Relaxed structures: P63/mmc Mg(0001) on P21/c Pd7Se2(100)

6 cells of Mg(0001) on 1 of Pd7Se2(100), with [1-100] along [010]; the film is strained by +0.3% and −1.4% in the plane and +0.4% along its normal. The learned potential PET-MAD placed the film on the substrate, for up to three pairs of terminations. DFT then relaxed up to 6 Å on each side of the interface, with the rest of the substrate held and the rest of the film rigid, and the same atoms of each slab alone.

The interface (Mg30Pd42Se12), relaxed in r2SCAN+rVV10:
84
Lattice="5.3641 0 0 0 9.4575 0 0 0 40.96" pbc="T T F"
Se 3.962 2.555 6.713
Se 4.097 7.275 6.709
Pd 2.525 0.628 7.024
Pd 0.163 5.342 7.017
Pd 1.851 3.119 7.908
Pd 0.836 7.839 7.909
Pd 5.34 1.052 8.135
Pd 2.709 5.78 8.13
Pd 4.52 3.672 8.82
Pd 3.527 8.398 8.812
Se 1.281 4.597 9.766
Se 1.401 9.323 9.765
Pd 3.18 1.563 9.898
Pd 4.865 6.296 9.9
Pd 0.58 2.255 10.899
Pd 2.103 6.987 10.899
Pd 3.207 4.181 11.255
Pd 4.839 8.909 11.254
Pd 2.249 0.121 12.177
Pd 0.433 4.85 12.177
Se 3.905 1.963 12.286
Se 4.141 6.692 12.286
Pd 1.84 2.704 13.406
Pd 0.842 7.433 13.406
Pd 0 0.716 13.808
Pd 2.682 5.444 13.808
Pd 4.522 3.455 14.211
Pd 3.524 8.184 14.211
Se 1.223 4.197 15.331
Se 1.459 8.925 15.331
Pd 3.115 1.31 15.439
Pd 4.931 6.039 15.439
Pd 0.531 1.958 16.413
Pd 2.151 6.687 16.413
Pd 3.213 3.844 16.76
Pd 4.833 8.573 16.76
Pd 0.473 4.492 17.724
Pd 2.209 9.219 17.724
Se 3.824 1.697 17.789
Se 4.223 6.43 17.793
Pd 1.833 2.406 19.155
Pd 0.845 7.132 19.154
Pd 5.197 0.357 19.274
Pd 2.851 5.092 19.275
Pd 4.522 2.982 19.818
Pd 3.513 7.718 19.824
Se 1.989 0.031 20.306
Se 0.699 4.734 20.303
Pd 3.749 1.23 21.809
Pd 2.639 3.75 21.82
Pd 4.315 5.962 21.799
Pd 0.07 8.481 21.815
Pd 1.015 1.618 21.936
Pd 1.681 6.337 21.916
Mg 5.23 3.709 22.927
Mg 2.824 8.435 22.91
Mg 0.123 6.912 23.949
Mg 5.253 0.558 23.968
Mg 2.569 2.182 23.961
Mg 2.803 5.287 23.959
Mg 3.461 0.548 26.479
Mg 0.778 2.166 26.49
Mg 3.517 3.716 26.501
Mg 0.806 5.26 26.451
Mg 3.492 6.915 26.466
Mg 0.827 8.463 26.515
Mg 5.302 0.573 29.091
Mg 2.62 2.149 29.091
Mg 5.302 3.726 29.091
Mg 2.62 5.302 29.091
Mg 5.302 6.878 29.091
Mg 2.62 8.454 29.091
Mg 3.49 0.569 31.694
Mg 0.808 2.145 31.694
Mg 3.49 3.721 31.694
Mg 0.808 5.298 31.694
Mg 3.49 6.874 31.694
Mg 0.808 8.45 31.694
Mg 5.303 0.573 34.317
Mg 2.621 2.149 34.317
Mg 5.303 3.725 34.317
Mg 2.621 5.302 34.317
Mg 5.303 6.878 34.317
Mg 2.621 8.454 34.317

The strained slab of P63/mmc Mg(0001) alone (Mg30), relaxed in r2SCAN+rVV10:
30
Lattice="5.3641 0 0 0 9.4575 0 0 0 24" pbc="T T F"
Mg 5.314 0.561 6.777
Mg 2.632 2.136 6.776
Mg 5.315 3.714 6.782
Mg 2.634 5.29 6.776
Mg 5.316 6.866 6.777
Mg 2.636 8.442 6.776
Mg 3.494 0.558 9.401
Mg 0.813 2.133 9.402
Mg 3.494 3.71 9.4
Mg 0.813 5.286 9.401
Mg 3.495 6.862 9.401
Mg 0.812 8.439 9.402
Mg 5.316 0.559 11.998
Mg 2.634 2.135 11.998
Mg 5.316 3.712 11.998
Mg 2.634 5.288 11.998
Mg 5.316 6.864 11.998
Mg 2.634 8.441 11.998
Mg 3.504 0.555 14.601
Mg 0.822 2.131 14.601
Mg 3.504 3.707 14.601
Mg 0.822 5.284 14.601
Mg 3.504 6.86 14.601
Mg 0.822 8.436 14.601
Mg 5.317 0.559 17.224
Mg 2.635 2.135 17.224
Mg 5.317 3.712 17.224
Mg 2.635 5.288 17.224
Mg 5.317 6.864 17.224
Mg 2.635 8.44 17.224

The interface (Mg30Pd42Se12), relaxed in r2SCAN+rVV10:
84
Lattice="5.3641 0 0 0 9.4575 0 0 0 40.96" pbc="T T F"
Pd 3.382 4.112 6.538
Pd 4.662 8.841 6.545
Se 3.875 1.738 7.022
Se 4.167 6.464 7.02
Pd 2.077 0.107 7.237
Pd 0.602 4.836 7.233
Pd 1.878 2.635 8.366
Pd 0.803 7.362 8.367
Pd 5.337 0.693 8.837
Pd 2.706 5.422 8.832
Pd 4.533 3.337 9.074
Pd 3.51 8.064 9.075
Se 1.191 4.108 10.214
Se 1.489 8.836 10.214
Pd 3.129 1.241 10.379
Pd 4.913 5.97 10.38
Pd 0.564 1.916 11.36
Pd 2.117 6.646 11.359
Pd 3.213 3.844 11.651
Pd 4.833 8.573 11.651
Pd 0.433 4.492 12.625
Pd 2.249 9.221 12.625
Se 3.905 1.605 12.733
Se 4.141 6.334 12.733
Pd 1.84 2.347 13.853
Pd 0.842 7.075 13.853
Pd 0 0.358 14.256
Pd 2.682 5.087 14.256
Pd 4.522 3.098 14.658
Pd 3.524 7.826 14.658
Se 1.223 3.839 15.778
Se 1.459 8.568 15.778
Pd 3.115 0.952 15.887
Pd 4.931 5.681 15.887
Pd 0.531 1.6 16.86
Pd 2.151 6.329 16.86
Pd 3.255 3.498 17.224
Pd 4.793 8.245 17.232
Pd 0.528 4.172 18.109
Pd 2.148 8.91 18.112
Se 3.915 1.179 18.324
Se 4.151 5.926 18.304
Pd 1.886 2.091 19.381
Pd 0.805 6.819 19.381
Pd 0.102 0.056 19.907
Pd 2.614 4.788 19.861
Pd 4.546 2.848 20.028
Pd 3.506 7.588 20.015
Se 0.773 4.111 21.358
Se 1.971 8.859 21.41
Pd 4.275 5.805 21.932
Pd 3.839 1.104 21.991
Pd 1.142 1.71 22.113
Pd 1.603 6.425 22.079
Mg 3.114 3.562 22.532
Mg 4.97 8.273 22.477
Mg 2.477 0.41 24.114
Mg 0.297 5.098 24.053
Mg 5.131 1.814 24.241
Mg 3.008 6.568 24.18
Mg 0.969 3.476 26.629
Mg 0.964 6.666 26.649
Mg 3.662 8.251 26.605
Mg 0.926 0.322 26.734
Mg 3.665 5.009 26.665
Mg 3.586 1.916 26.788
Mg 2.759 0.334 29.302
Mg 0.077 1.911 29.302
Mg 2.759 3.487 29.302
Mg 0.077 5.063 29.302
Mg 2.759 6.639 29.302
Mg 0.077 8.216 29.302
Mg 0.947 0.33 31.904
Mg 3.629 1.906 31.904
Mg 0.947 3.482 31.904
Mg 3.629 5.059 31.904
Mg 0.947 6.635 31.904
Mg 3.629 8.211 31.904
Mg 2.76 0.334 34.528
Mg 0.078 1.91 34.528
Mg 2.76 3.487 34.528
Mg 0.078 5.063 34.528
Mg 2.76 6.639 34.528
Mg 0.078 8.216 34.528

The interface (Mg30Pd42Se12), relaxed in r2SCAN+rVV10:
84
Lattice="5.3641 0 0 0 9.4575 0 0 0 40.96" pbc="T T F"
Se 4.525 1.097 6.712
Se 3.509 5.824 6.705
Pd 0.804 2.803 7.162
Pd 3.451 3.35 7.199
Pd 1.868 7.532 7.154
Pd 4.589 8.079 7.205
Pd 2.539 0.649 7.949
Pd 0.136 5.383 7.949
Pd 0.022 0.748 9.033
Pd 2.651 5.476 9.029
Pd 1.995 2.767 9.507
Pd 0.685 7.496 9.507
Pd 4.645 3.411 9.741
Pd 3.4 8.135 9.743
Se 1.245 4.524 10.88
Se 1.435 9.256 10.878
Pd 3.434 1.181 10.985
Pd 4.61 5.909 10.983
Pd 0.531 1.958 11.944
Pd 2.151 6.687 11.944
Pd 3.213 3.844 12.291
Pd 4.833 8.573 12.291
Pd 0.433 4.492 13.265
Pd 2.249 9.221 13.265
Se 3.905 1.605 13.373
Se 4.141 6.334 13.373
Pd 1.84 2.347 14.493
Pd 0.842 7.075 14.493
Pd 0 0.358 14.896
Pd 2.682 5.087 14.896
Pd 4.522 3.098 15.298
Pd 3.524 7.826 15.298
Se 1.223 3.839 16.418
Se 1.459 8.568 16.418
Pd 3.115 0.952 16.527
Pd 4.931 5.681 16.527
Pd 0.547 1.592 17.489
Pd 2.137 6.316 17.485
Pd 3.209 3.523 17.796
Pd 4.831 8.265 17.797
Pd 2.325 8.894 18.849
Se 3.893 1.353 18.902
Pd 0.34 4.157 18.857
Se 4.154 6.093 18.903
Pd 1.823 2.072 19.974
Pd 0.862 6.813 19.96
Pd 2.711 4.79 20.338
Pd 5.32 0.062 20.359
Pd 4.505 2.704 20.989
Pd 3.515 7.435 20.976
Pd 3.048 0.596 21.991
Se 1.336 3.509 21.96
Pd 4.992 5.331 21.953
Se 1.325 8.244 21.98
Mg 0.115 1.05 23.003
Mg 2.54 5.769 22.98
Mg 2.868 2.483 23.849
Mg 5.12 7.207 23.83
Mg 5.304 4.191 24.184
Mg 2.681 8.912 24.224
Mg 0.745 2.468 26.419
Mg 0.655 8.869 26.445
Mg 3.357 4.14 26.457
Mg 0.768 5.749 26.532
Mg 3.417 7.221 26.493
Mg 3.431 1.012 26.61
Mg 5.225 0.977 29.089
Mg 2.543 2.554 29.089
Mg 5.225 4.13 29.089
Mg 2.543 5.706 29.089
Mg 5.225 7.282 29.089
Mg 2.543 8.859 29.089
Mg 3.412 0.973 31.691
Mg 0.73 2.549 31.691
Mg 3.412 4.126 31.691
Mg 0.73 5.702 31.691
Mg 3.412 7.278 31.691
Mg 0.73 8.854 31.691
Mg 5.226 0.977 34.315
Mg 2.543 2.554 34.315
Mg 5.226 4.13 34.315
Mg 2.543 5.706 34.315
Mg 5.226 7.282 34.315
Mg 2.543 8.858 34.315
